Relaxed structures from a DFT study of interstitial F at the (101) twin boundary in C54 TiSi2

They can include metastable forms and reference structures, such as a clean host or a free molecule. Learned potentials proposed many of the starting structures, and made any amorphous part.

A periodic cell (FSi112Ti56), relaxed in r2SCAN with the first 20 atoms held:
169
Lattice="8.228 4.885 0 -8.228 4.885 0 0 0 28.9399" pbc="T T T"
Si 2.457 2.661 0
Ti -3.067 2.868 0
Si -0.41 2.869 0
Si -6.571 5.103 0
Si 1.657 5.103 0
Si -3.704 5.312 0
Ti -1.047 5.31 0
Si 4.524 5.312 0
Ti 7.181 5.31 0
Si 2.457 7.546 0
Ti -3.067 7.753 0
Si -0.41 7.754 0
Ti 1.037 1.695 1.979
Ti -5.151 4.137 1.979
Ti 3.077 4.137 1.979
Ti 1.037 6.58 1.979
Ti 1.037 1.695 26.961
Ti -5.151 4.137 26.961
Ti 3.077 4.137 26.961
Ti 1.037 6.58 26.961
Si 0.293 4.135 2.03
Si -4.405 6.577 2.032
Si 3.822 6.577 2.031
Si 0.29 9.021 2.033
Si -1.761 1.705 2.061
Si -2.352 4.148 2.061
Si 5.875 4.149 2.062
Si -1.763 6.591 2.059
Si -0.305 0.54 4.12
Si -3.806 2.983 4.108
Ti -1.028 2.978 4.117
Si 1.76 2.961 4.089
Si 4.42 2.985 4.115
Si -5.875 5.403 4.088
Ti -3.089 5.428 4.115
Si -0.312 5.426 4.108
Si 2.35 5.402 4.085
Ti 5.14 5.427 4.12
Si 1.76 7.848 4.086
Ti -1.031 7.869 4.113
Si -2.364 1.821 6.191
Si 0.307 1.81 6.183
Si -4.416 4.25 6.158
Si -1.76 4.257 6.174
Ti 1.017 4.253 6.164
Si 3.798 4.253 6.171
Si 6.473 4.272 6.179
Ti -5.139 6.695 6.17
Si -2.348 6.709 6.184
Si 0.311 6.695 6.152
Ti 3.087 6.695 6.156
Ti 1.032 9.139 6.17
Si 2.34 3.116 8.242
Si -3.828 5.526 8.226
Ti -1.046 5.505 8.227
Si 1.743 5.544 8.233
Si -6.44 5.566 8.238
Si 4.38 5.556 8.234
Si -0.298 7.96 8.194
Si 2.384 7.988 8.242
Ti -1.029 0.638 8.275
Ti -3.083 3.093 8.275
Si -0.318 3.086 8.257
Ti 5.134 3.11 8.275
Si -2.25 6.659 10.179
Si 0.529 9.36 10.169
Ti 1.003 1.979 10.336
Ti -5.087 4.369 10.338
Si 0.27 4.408 10.344
Ti 3.004 4.408 10.341
Si 5.667 4.529 10.265
Ti 1.111 6.821 10.311
Si 3.845 6.805 10.345
Si -1.718 1.924 10.356
Si -2.297 4.304 10.384
Si -4.605 6.872 10.37
F -0.823 7.365 10.856
Si -0.284 0.705 12.369
Si 1.731 3.192 12.431
Si 4.42 3.199 12.427
Si -5.882 5.633 12.412
Si 2.349 5.63 12.443
Si 1.766 8.073 12.433
Si -3.819 3.175 12.454
Ti -1.048 3.152 12.484
Ti -3.09 5.617 12.48
Ti 5.181 5.625 12.477
Si -0.295 5.562 12.648
Ti -1.042 8.062 12.768
Si 0.383 2.001 14.475
Ti 3.057 2.021 14.485
Si -2.466 2.208 14.5
Ti 1.054 4.437 14.529
Ti -7.193 4.457 14.493
Si -4.513 4.465 14.488
Si 3.724 4.46 14.488
Si -1.692 4.615 14.523
Ti 3.082 6.903 14.499
Si -2.502 7.065 14.544
Si 6.55 4.733 14.559
Si 0.455 6.883 14.584
Si -3.819 3.19 16.54
Ti -1.031 3.183 16.504
Si 4.41 3.191 16.537
Ti -3.078 5.621 16.51
Ti 5.15 5.638 16.515
Ti -1.028 8.069 16.48
Si -0.284 0.748 16.555
Si 1.766 3.171 16.573
Si -5.867 5.622 16.56
Si -0.294 5.621 16.575
Si 2.367 5.622 16.576
Si 1.773 8.065 16.574
Si -1.759 1.928 18.605
Ti 1.033 1.902 18.63
Ti -5.137 4.349 18.629
Si 0.321 4.344 18.64
Ti 3.097 4.346 18.634
Si -2.346 4.371 18.609
Si 5.883 4.366 18.602
Si -4.416 6.786 18.628
Si -1.752 6.813 18.601
Ti 1.038 6.789 18.635
Si 3.814 6.789 18.634
Si 0.314 9.225 18.628
Ti -1.02 0.64 20.674
Ti -3.086 3.083 20.678
Si -0.311 3.08 20.698
Si 2.365 3.067 20.702
Ti 5.144 3.083 20.673
Si -6.469 5.51 20.701
Si -3.797 5.524 20.694
Ti -1.018 5.525 20.676
Si 1.762 5.51 20.705
Si 4.433 5.524 20.695
Si -0.308 7.966 20.695
Si 2.365 7.952 20.701
Si -2.357 1.815 22.754
Si 0.318 1.801 22.76
Si -4.424 4.244 22.759
Ti 1.028 4.241 22.782
Si 3.804 4.243 22.76
Si -1.751 4.259 22.753
Si 6.477 4.259 22.753
Ti -5.136 6.684 22.781
Si -2.356 6.702 22.752
Si 0.317 6.686 22.76
Ti 3.094 6.684 22.781
Ti 1.028 9.127 22.781
Si -0.306 0.538 24.822
Si -3.804 2.981 24.822
Ti -1.025 2.978 24.821
Si 4.424 2.981 24.822
Ti -3.085 5.421 24.82
Si -0.306 5.424 24.822
Ti 5.144 5.421 24.821
Ti -1.025 7.864 24.821
Si 1.765 2.954 24.855
Si -5.875 5.396 24.854
Si 2.353 5.396 24.854
Si 1.765 7.839 24.855
Si -1.759 1.704 26.877
Si -2.354 4.146 26.877
Si 0.292 4.135 26.907
Si 5.874 4.146 26.877
Si -4.405 6.577 26.906
Si -1.759 6.589 26.877
Si 3.823 6.577 26.906
Si 0.292 9.02 26.907

A slab (FSi112Ti56), relaxed in r2SCAN with the first 20 atoms held:
169
Lattice="8.228 4.885 0 -8.228 4.885 0 0 0 39.89" pbc="T T F"
Ti 1.039 1.684 16.907
Ti -5.15 4.126 16.907
Ti 3.078 4.126 16.907
Ti 1.039 6.569 16.907
Si 2.454 2.659 18.899
Ti -3.07 2.854 18.903
Si -0.406 2.855 18.904
Si -6.565 5.101 18.899
Si 1.663 5.101 18.899
Si -3.705 5.297 18.904
Ti -1.041 5.296 18.903
Si 4.523 5.297 18.904
Ti 7.187 5.296 18.903
Si 2.454 7.544 18.899
Ti -3.07 7.739 18.903
Si -0.406 7.74 18.904
Ti 1.041 1.681 20.889
Ti -5.151 4.123 20.889
Ti 3.077 4.123 20.889
Ti 1.041 6.566 20.889
F 6.143 4.425 4.923
Si -5.717 5.564 6.366
Ti 5.323 5.559 6.36
Si -0.567 5.778 6.387
Si 2.772 6.178 6.413
Ti -1.145 8.218 6.351
Si 1.46 8.256 6.408
Si -0.042 0.9 6.499
Si -3.611 3.155 6.507
Ti -1.061 3.233 6.514
Ti -3.122 5.62 6.497
Si 1.315 4.208 6.577
Si 4.329 3.101 6.668
Si -1.712 1.911 8.542
Ti 1.075 1.959 8.491
Ti -5.15 4.295 8.499
Ti 3.067 4.378 8.501
Si 5.905 4.366 8.525
Si -1.766 6.815 8.495
Ti 1.055 6.762 8.47
Si 0.306 9.262 8.524
Si -2.371 4.363 8.551
Si -4.475 6.757 8.594
Si 3.863 6.768 8.59
Si 0.181 4.34 8.686
Ti -1.034 0.623 10.621
Ti -3.079 3.066 10.619
Si 2.369 3.097 10.616
Ti 5.158 3.071 10.611
Si -6.485 5.532 10.602
Si -3.813 5.512 10.646
Ti -1.04 5.526 10.611
Si 1.755 5.533 10.619
Si 4.429 5.496 10.648
Si -0.289 7.957 10.611
Si 2.358 7.966 10.617
Si -0.298 3.056 10.687
Si -2.363 1.802 12.701
Si 0.322 1.789 12.719
Si -4.427 4.232 12.703
Si -1.752 4.249 12.7
Ti 1.033 4.238 12.71
Si 3.803 4.231 12.704
Si 6.483 4.242 12.697
Ti -5.143 6.675 12.704
Si -2.369 6.693 12.699
Si 0.307 6.681 12.696
Ti 3.086 6.676 12.703
Ti 1.03 9.122 12.698
Si -0.306 0.521 14.771
Si 1.763 2.946 14.795
Si -3.809 2.965 14.768
Ti -1.03 2.964 14.77
Si 4.422 2.964 14.767
Si -5.871 5.386 14.792
Ti -3.082 5.405 14.771
Si -0.303 5.409 14.766
Si 2.356 5.387 14.793
Ti 5.146 5.405 14.77
Ti -1.03 7.848 14.77
Si 1.759 7.829 14.788
Si -1.758 1.691 16.835
Si -2.354 4.134 16.836
Si 5.874 4.133 16.835
Si -1.757 6.576 16.835
Si 0.291 4.124 16.861
Si -4.403 6.565 16.864
Si 3.825 6.565 16.863
Si 0.293 9.007 16.863
Si 0.291 4.121 20.943
Si -4.402 6.564 20.944
Si 3.827 6.564 20.944
Si 0.291 9.007 20.944
Si -1.756 1.691 20.973
Si -2.354 4.132 20.973
Si 5.874 4.132 20.973
Si -1.756 6.575 20.972
Si -0.305 0.525 23.038
Si 1.761 2.939 23.004
Si -3.806 2.968 23.038
Ti -1.03 2.966 23.039
Si 4.423 2.968 23.038
Si -5.871 5.382 23.004
Ti -3.08 5.409 23.04
Si -0.305 5.409 23.037
Si 2.357 5.381 23.004
Ti 5.147 5.408 23.038
Ti -1.029 7.85 23.038
Si 1.762 7.825 23.003
Si -2.361 1.805 25.115
Si 0.313 1.788 25.108
Si -4.418 4.233 25.109
Si -1.747 4.249 25.119
Ti 1.033 4.226 25.085
Si 3.806 4.231 25.108
Si 6.476 4.249 25.113
Ti -5.141 6.672 25.086
Si -2.363 6.691 25.119
Si 0.314 6.67 25.103
Ti 3.088 6.672 25.085
Ti 1.032 9.113 25.084
Ti -1.031 0.629 27.203
Ti -3.085 3.075 27.2
Si -0.308 3.071 27.18
Si 2.375 3.061 27.174
Ti 5.149 3.077 27.21
Si -6.472 5.503 27.168
Si -3.804 5.52 27.191
Ti -1.026 5.521 27.212
Si 1.75 5.495 27.17
Si 4.429 5.513 27.183
Si 2.365 7.941 27.169
Si -0.32 7.953 27.163
Ti -5.146 4.34 29.244
Ti 1.034 6.771 29.24
Si 3.806 6.772 29.236
Si 0.302 9.198 29.204
Si -1.758 1.929 29.283
Ti 1.039 1.892 29.251
Si 0.297 4.33 29.258
Ti 3.082 4.334 29.258
Si -2.355 4.367 29.28
Si 5.853 4.38 29.309
Si -4.392 6.787 29.272
Si -1.736 6.831 29.321
Si -0.197 0.725 31.193
Si -3.88 3.177 31.292
Si 1.772 3.166 31.341
Si -5.863 5.619 31.322
Si -0.301 5.637 31.336
Si 2.322 5.608 31.314
Si 1.739 8.05 31.314
Ti -1.039 3.153 31.424
Si 4.46 3.174 31.404
Ti -3.079 5.587 31.386
Ti 5.128 5.655 31.424
Ti -1.048 8.107 31.5
Si 3.643 4.477 33.319
Si 6.902 5.419 33.301
Ti 3.057 2.011 33.401
Si -2.734 2.564 33.439
Ti -7.159 4.476 33.359
Si -4.591 4.478 33.369
Ti 1.066 4.487 33.387
Si -1.494 4.689 33.446
Si 0.342 6.925 33.394
Ti 2.98 6.91 33.378
Si 0.527 2.088 33.504
Si -2.579 6.862 33.533

A slab (FSi112Ti56), relaxed in r2SCAN with the first 20 atoms held:
169
Lattice="8.228 4.885 0 -8.228 4.885 0 0 0 39.89" pbc="T T F"
Ti 1.039 1.684 16.907
Ti -5.15 4.126 16.907
Ti 3.078 4.126 16.907
Ti 1.039 6.569 16.907
Si 2.454 2.659 18.899
Ti -3.07 2.854 18.903
Si -0.406 2.855 18.904
Si -6.565 5.101 18.899
Si 1.663 5.101 18.899
Si -3.705 5.297 18.904
Ti -1.041 5.296 18.903
Si 4.523 5.297 18.904
Ti 7.187 5.296 18.903
Si 2.454 7.544 18.899
Ti -3.07 7.739 18.903
Si -0.406 7.74 18.904
Ti 1.041 1.681 20.889
Ti -5.151 4.123 20.889
Ti 3.077 4.123 20.889
Ti 1.041 6.566 20.889
F -3.013 5.422 4.44
Ti -3.003 5.617 6.228
Si 1.526 7.976 6.332
Si 1.415 3.669 6.429
Ti -1.105 3.2 6.498
Si 4.607 3.246 6.472
Ti 5.175 5.647 6.499
Si 2.605 5.81 6.458
Ti -1.06 8.063 6.477
Si -0.468 0.761 6.566
Si 2.791 1.661 6.599
Si -3.82 3.162 6.563
Si -0.385 5.661 6.582
Ti -5.176 4.385 8.382
Ti 1.002 1.928 8.48
Ti 3.075 4.311 8.493
Si -2.377 4.372 8.517
Si 5.882 4.35 8.548
Ti 1.043 6.757 8.532
Si 0.339 9.22 8.476
Si -1.796 1.912 8.558
Si 0.251 4.341 8.597
Si -1.733 6.81 8.559
Si 3.804 6.793 8.575
Si -4.353 6.773 8.725
Ti -1.031 0.625 10.617
Ti -3.077 3.068 10.626
Si -0.311 3.065 10.65
Si 2.348 3.085 10.621
Ti 5.151 3.061 10.623
Si -6.493 5.537 10.592
Ti -1.04 5.514 10.629
Si 1.763 5.527 10.627
Si 4.414 5.504 10.647
Si -0.282 7.96 10.617
Si 2.376 7.993 10.579
Si -3.801 5.48 10.691
Si -2.366 1.798 12.702
Si 0.312 1.791 12.701
Si -4.437 4.229 12.721
Si -1.752 4.241 12.703
Ti 1.026 4.236 12.706
Si 3.801 4.234 12.708
Si 6.49 4.247 12.7
Ti -5.15 6.673 12.702
Si -2.357 6.692 12.707
Si 0.308 6.684 12.694
Ti 3.084 6.681 12.696
Ti 1.035 9.125 12.697
Si -0.303 0.522 14.768
Si 1.76 2.945 14.792
Si -3.806 2.961 14.771
Ti -1.03 2.964 14.77
Si 4.423 2.964 14.768
Si -5.874 5.389 14.795
Ti -3.082 5.404 14.773
Si -0.302 5.41 14.768
Si 2.356 5.389 14.789
Ti 5.147 5.403 14.774
Ti -1.029 7.849 14.771
Si 1.758 7.831 14.788
Si -1.757 1.69 16.835
Si -2.354 4.134 16.836
Si 5.874 4.134 16.837
Si -1.757 6.576 16.835
Si 0.292 4.124 16.862
Si -4.404 6.565 16.863
Si 3.824 6.564 16.865
Si 0.292 9.008 16.863
Si 0.291 4.121 20.943
Si -4.402 6.564 20.944
Si 3.827 6.564 20.944
Si 0.291 9.007 20.943
Si -1.756 1.69 20.973
Si -2.354 4.132 20.973
Si 5.874 4.132 20.973
Si -1.756 6.575 20.972
Si -0.306 0.525 23.038
Si 1.76 2.939 23.004
Si -3.806 2.968 23.038
Ti -1.03 2.966 23.039
Si 4.422 2.967 23.038
Si -5.871 5.382 23.004
Ti -3.08 5.408 23.04
Si -0.305 5.409 23.036
Si 2.357 5.381 23.004
Ti 5.146 5.408 23.038
Ti -1.029 7.85 23.038
Si 1.762 7.825 23.003
Si -2.361 1.805 25.115
Si 0.313 1.788 25.108
Si -4.418 4.233 25.109
Si -1.748 4.249 25.119
Ti 1.033 4.227 25.085
Si 3.806 4.231 25.108
Si 6.476 4.249 25.112
Ti -5.141 6.672 25.086
Si -2.363 6.691 25.119
Si 0.314 6.67 25.103
Ti 3.087 6.672 25.085
Ti 1.032 9.113 25.084
Ti -1.032 0.63 27.203
Ti -3.086 3.075 27.2
Si -0.308 3.071 27.18
Si 2.375 3.061 27.174
Ti 5.148 3.077 27.21
Si -6.472 5.503 27.168
Si -3.804 5.52 27.191
Ti -1.027 5.521 27.211
Si 1.75 5.495 27.17
Si 4.428 5.512 27.182
Si 2.365 7.941 27.168
Si -0.321 7.953 27.162
Ti -5.147 4.34 29.244
Ti 1.033 6.771 29.24
Si 3.805 6.772 29.235
Si 0.302 9.198 29.203
Si -1.759 1.929 29.283
Ti 1.039 1.892 29.251
Si 0.297 4.33 29.258
Ti 3.081 4.333 29.258
Si -2.356 4.367 29.28
Si 5.853 4.38 29.309
Si -4.393 6.787 29.272
Si -1.737 6.831 29.321
Si -0.197 0.724 31.192
Si -3.881 3.177 31.291
Si 1.771 3.165 31.341
Si -5.864 5.619 31.322
Si -0.302 5.637 31.335
Si 2.321 5.608 31.314
Si 1.739 8.05 31.314
Ti -1.04 3.153 31.425
Si 4.459 3.174 31.404
Ti -3.079 5.587 31.386
Ti 5.127 5.656 31.423
Ti -1.049 8.107 31.5
Si 3.643 4.478 33.319
Si 6.902 5.424 33.299
Ti 3.057 2.011 33.401
Si -2.737 2.568 33.44
Ti -7.16 4.476 33.359
Si -4.592 4.477 33.369
Ti 1.065 4.488 33.387
Si -1.494 4.691 33.447
Si 0.34 6.925 33.394
Ti 2.978 6.91 33.378
Si 0.529 2.089 33.506
Si -2.58 6.864 33.534

A slab (FSi112Ti56), relaxed in r2SCAN with the first 20 atoms held:
169
Lattice="8.228 4.885 0 -8.228 4.885 0 0 0 39.89" pbc="T T F"
Ti 1.039 1.684 16.907
Ti -5.15 4.126 16.907
Ti 3.078 4.126 16.907
Ti 1.039 6.569 16.907
Si 2.454 2.659 18.899
Ti -3.07 2.854 18.903
Si -0.406 2.855 18.904
Si -6.565 5.101 18.899
Si 1.663 5.101 18.899
Si -3.705 5.297 18.904
Ti -1.041 5.296 18.903
Si 4.523 5.297 18.904
Ti 7.187 5.296 18.903
Si 2.454 7.544 18.899
Ti -3.07 7.739 18.903
Si -0.406 7.74 18.904
Ti 1.041 1.681 20.889
Ti -5.151 4.123 20.889
Ti 3.077 4.123 20.889
Ti 1.041 6.566 20.889
F -2.142 4.409 4.946
Si 1.49 7.86 6.255
Si 4.652 3.212 6.383
Ti -1.216 3.303 6.366
Si 1.353 3.575 6.369
Ti -2.935 5.574 6.377
Si -4.116 3.079 6.528
Si 2.551 5.713 6.468
Ti 5.131 5.654 6.493
Ti -1.048 8.097 6.484
Si -0.5 0.843 6.553
Si -0.227 5.767 6.599
Si -5.399 6.532 6.562
Ti -5.194 4.379 8.426
Si -1.799 1.93 8.519
Ti 1.032 1.931 8.482
Ti 3.066 4.282 8.482
Si -2.377 4.365 8.522
Si 5.879 4.353 8.531
Si -1.731 6.811 8.549
Si 0.322 9.243 8.471
Si 0.281 4.362 8.581
Ti 1.062 6.776 8.575
Si 3.8 6.771 8.594
Si -4.326 6.75 8.698
Ti -1.038 0.638 10.602
Ti -3.079 3.066 10.618
Si -0.315 3.069 10.632
Si 2.353 3.078 10.625
Ti 5.152 3.062 10.612
Si -6.494 5.536 10.598
Ti -1.035 5.517 10.624
Si 1.763 5.514 10.64
Si 4.419 5.501 10.647
Si -0.282 7.975 10.622
Si 2.37 7.985 10.597
Si -3.803 5.479 10.689
Si -2.366 1.799 12.697
Si 0.309 1.793 12.691
Si -4.436 4.227 12.722
Si -1.749 4.245 12.699
Ti 1.026 4.235 12.71
Si 3.801 4.229 12.709
Si 6.491 4.251 12.694
Ti -5.148 6.67 12.704
Si -2.358 6.692 12.703
Si 0.311 6.685 12.69
Ti 3.088 6.677 12.7
Ti 1.034 9.127 12.706
Si -0.303 0.525 14.765
Si 1.759 2.943 14.792
Si -3.804 2.961 14.772
Ti -1.029 2.965 14.769
Si 4.422 2.963 14.768
Si -5.875 5.388 14.796
Ti -3.081 5.405 14.771
Si -0.302 5.411 14.765
Si 2.356 5.387 14.79
Ti 5.148 5.403 14.771
Si 1.759 7.829 14.79
Ti -1.029 7.851 14.77
Si -1.756 1.69 16.834
Si -2.353 4.134 16.835
Si 5.874 4.134 16.836
Si -1.757 6.577 16.835
Si 0.292 4.124 16.861
Si -4.404 6.565 16.863
Si 3.824 6.564 16.864
Si 0.291 9.008 16.862
Si 0.291 4.121 20.943
Si -4.402 6.564 20.944
Si 3.827 6.564 20.944
Si 0.291 9.007 20.943
Si -1.756 1.69 20.973
Si -2.354 4.132 20.973
Si 5.874 4.132 20.973
Si -1.756 6.575 20.972
Si -0.305 0.525 23.039
Si 1.76 2.939 23.004
Si -3.806 2.968 23.038
Ti -1.03 2.966 23.039
Si 4.422 2.968 23.038
Si -5.871 5.382 23.004
Ti -3.08 5.408 23.04
Si -0.305 5.409 23.037
Si 2.357 5.381 23.004
Ti 5.147 5.408 23.038
Ti -1.029 7.85 23.038
Si 1.762 7.825 23.003
Si -2.361 1.805 25.115
Si 0.313 1.788 25.108
Si -4.418 4.233 25.109
Si -1.748 4.249 25.119
Ti 1.033 4.227 25.085
Si 3.806 4.231 25.108
Si 6.476 4.249 25.113
Ti -5.141 6.672 25.086
Si -2.363 6.691 25.119
Si 0.314 6.67 25.103
Ti 3.087 6.672 25.085
Ti 1.032 9.113 25.084
Ti -1.032 0.63 27.203
Ti -3.086 3.075 27.2
Si -0.308 3.071 27.18
Si 2.375 3.061 27.174
Ti 5.149 3.077 27.21
Si -6.472 5.503 27.168
Si -3.804 5.52 27.191
Ti -1.027 5.521 27.212
Si 1.75 5.495 27.17
Si 4.428 5.513 27.182
Si 2.365 7.941 27.168
Si -0.321 7.953 27.162
Ti -5.147 4.34 29.244
Ti 1.033 6.771 29.24
Si 3.805 6.772 29.235
Si 0.302 9.198 29.203
Si -1.759 1.93 29.283
Ti 1.039 1.892 29.251
Si 0.297 4.33 29.258
Ti 3.081 4.334 29.258
Si -2.356 4.367 29.28
Si 5.853 4.38 29.309
Si -4.393 6.787 29.272
Si -1.737 6.831 29.321
Si -0.197 0.724 31.192
Si -3.881 3.177 31.291
Si 1.771 3.165 31.342
Si -5.864 5.619 31.322
Si -0.302 5.637 31.335
Si 2.321 5.608 31.314
Si 1.738 8.05 31.314
Ti -1.04 3.153 31.425
Si 4.459 3.174 31.404
Ti -3.079 5.587 31.387
Ti 5.127 5.656 31.423
Ti -1.049 8.107 31.5
Si 3.643 4.478 33.319
Si 6.902 5.425 33.299
Ti 3.057 2.011 33.401
Si -2.737 2.568 33.44
Ti -7.16 4.476 33.359
Si -4.592 4.477 33.369
Ti 1.065 4.488 33.387
Si -1.493 4.691 33.446
Si 0.34 6.925 33.394
Ti 2.978 6.91 33.378
Si 0.529 2.089 33.506
Si -2.58 6.864 33.534

A slab (FSi112Ti56), relaxed in r2SCAN with the first 20 atoms held:
169
Lattice="8.228 4.885 0 -8.228 4.885 0 0 0 39.89" pbc="T T F"
Ti 1.039 1.684 16.907
Ti -5.15 4.126 16.907
Ti 3.078 4.126 16.907
Ti 1.039 6.569 16.907
Si 2.454 2.659 18.899
Ti -3.07 2.854 18.903
Si -0.406 2.855 18.904
Si -6.565 5.101 18.899
Si 1.663 5.101 18.899
Si -3.705 5.297 18.904
Ti -1.041 5.296 18.903
Si 4.523 5.297 18.904
Ti 7.187 5.296 18.903
Si 2.454 7.544 18.899
Ti -3.07 7.739 18.903
Si -0.406 7.74 18.904
Ti 1.041 1.681 20.889
Ti -5.151 4.123 20.889
Ti 3.077 4.123 20.889
Ti 1.041 6.566 20.889
F -4.293 6.967 5.374
Si 1.083 6.997 5.36
Si 2.817 5.802 6.288
Si -0.613 5.624 6.397
Si -0.349 0.763 6.452
Si -3.658 3.151 6.524
Ti -3.166 5.616 6.51
Ti 5.297 5.625 6.53
Ti -1.03 8.08 6.5
Ti -1.069 3.158 6.552
Si 4.604 3.237 6.562
Si 1.31 3.929 6.603
Si -6.722 4.13 6.555
Ti 1.079 6.792 8.322
Ti 1.046 1.932 8.453
Ti -5.097 4.349 8.508
Ti 3.087 4.353 8.475
Si -4.434 6.794 8.511
Si -1.77 6.769 8.543
Si 3.814 6.798 8.508
Si -1.746 1.897 8.599
Si -2.349 4.339 8.555
Si 5.914 4.359 8.596
Si 0.297 9.25 8.633
Si 0.204 4.348 8.681
Ti -3.089 3.075 10.631
Si 2.368 3.106 10.6
Ti 5.144 3.06 10.617
Si -6.467 5.549 10.601
Si -3.816 5.519 10.631
Ti -1.034 5.504 10.635
Si 4.418 5.51 10.623
Ti 7.211 5.488 10.638
Si 1.75 5.556 10.572
Si -0.285 7.92 10.645
Si 2.379 7.985 10.591
Si -0.302 3.045 10.679
Si -2.366 1.797 12.702
Si 0.327 1.791 12.726
Si -4.425 4.241 12.696
Si -1.748 4.241 12.711
Ti 1.04 4.242 12.691
Si 3.812 4.24 12.691
Si 6.478 4.237 12.707
Ti -5.142 6.684 12.702
Si -2.367 6.684 12.702
Si 0.317 6.675 12.714
Ti 3.082 6.68 12.695
Ti 1.036 9.118 12.689
Si -0.306 0.518 14.771
Si 1.761 2.949 14.791
Si -3.81 2.965 14.764
Ti -1.03 2.959 14.774
Si 4.418 2.966 14.768
Si -5.87 5.39 14.79
Ti -3.082 5.407 14.773
Si -0.304 5.404 14.77
Si 2.36 5.39 14.788
Ti 5.148 5.405 14.771
Ti -1.03 7.845 14.774
Si 1.761 7.833 14.79
Si -1.757 1.689 16.837
Si -2.354 4.132 16.836
Si 5.874 4.131 16.835
Si -1.757 6.575 16.837
Si 0.293 4.123 16.863
Si -4.402 6.566 16.862
Si 3.826 6.565 16.862
Si 0.293 9.007 16.864
Si 0.291 4.121 20.943
Si -4.402 6.564 20.943
Si 3.826 6.564 20.943
Si 0.291 9.007 20.943
Si -1.756 1.69 20.972
Si -2.355 4.132 20.973
Si 5.874 4.132 20.973
Si -1.756 6.575 20.972
Si -0.305 0.525 23.038
Si 1.76 2.939 23.003
Si -3.806 2.968 23.038
Ti -1.03 2.966 23.039
Si 4.422 2.967 23.037
Si -5.871 5.382 23.004
Ti -3.08 5.408 23.04
Si -0.305 5.409 23.036
Si 2.357 5.381 23.004
Ti 5.147 5.408 23.038
Ti -1.029 7.85 23.038
Si 1.762 7.825 23.003
Si -2.361 1.805 25.114
Si 0.313 1.788 25.108
Si -4.418 4.233 25.109
Si -1.748 4.249 25.119
Ti 1.033 4.226 25.084
Si 3.806 4.231 25.108
Si 6.476 4.249 25.112
Ti -5.141 6.672 25.086
Si -2.363 6.691 25.119
Si 0.314 6.67 25.103
Ti 3.087 6.672 25.085
Ti 1.032 9.113 25.084
Ti -1.032 0.63 27.203
Ti -3.086 3.075 27.2
Si -0.308 3.071 27.18
Si 2.375 3.061 27.174
Ti 5.149 3.077 27.21
Si -6.472 5.503 27.167
Si -3.804 5.52 27.191
Ti -1.027 5.521 27.211
Si 1.75 5.495 27.17
Si 4.429 5.513 27.182
Si 2.365 7.941 27.168
Si -0.321 7.953 27.162
Ti -5.147 4.34 29.244
Ti 1.033 6.771 29.24
Si 3.805 6.772 29.235
Si 0.302 9.198 29.203
Si -1.759 1.93 29.283
Ti 1.039 1.892 29.251
Si 0.297 4.33 29.258
Ti 3.082 4.334 29.258
Si -2.356 4.367 29.28
Si 5.853 4.38 29.309
Si -4.393 6.787 29.272
Si -1.737 6.831 29.321
Si -0.197 0.724 31.192
Si -3.881 3.177 31.291
Si 1.771 3.165 31.341
Si -5.863 5.619 31.322
Si -0.302 5.637 31.335
Si 2.321 5.608 31.314
Si 1.739 8.05 31.314
Ti -1.04 3.153 31.425
Si 4.459 3.174 31.404
Ti -3.079 5.587 31.386
Ti 5.127 5.656 31.423
Ti -1.048 8.107 31.5
Si 3.643 4.478 33.319
Si 6.902 5.424 33.299
Ti 3.057 2.011 33.401
Si -2.737 2.568 33.439
Ti -7.16 4.476 33.359
Si -4.592 4.477 33.369
Ti 1.065 4.488 33.387
Si -1.493 4.691 33.446
Si 0.341 6.925 33.394
Ti 2.979 6.91 33.378
Si 0.529 2.089 33.506
Si -2.579 6.864 33.534
